Relaxed crystal structures

SbAsSe3 (Pnma), relaxed in r2SCAN+D4:
{"group": "Pnma", "cell": {"a": 9.683, "b": 3.872, "c": 13.869}, "sites": [["Sb", "4c", 0.0291, 0.25, 0.1349], ["As", "4c", 0.1473, 0.25, 0.5557], ["Se", "4c", 0.1648, 0.25, 0.9719], ["Se", "4c", 0.2998, 0.25, 0.7088], ["Se", "4c", 0.5, 0.25, 0.1203]]}
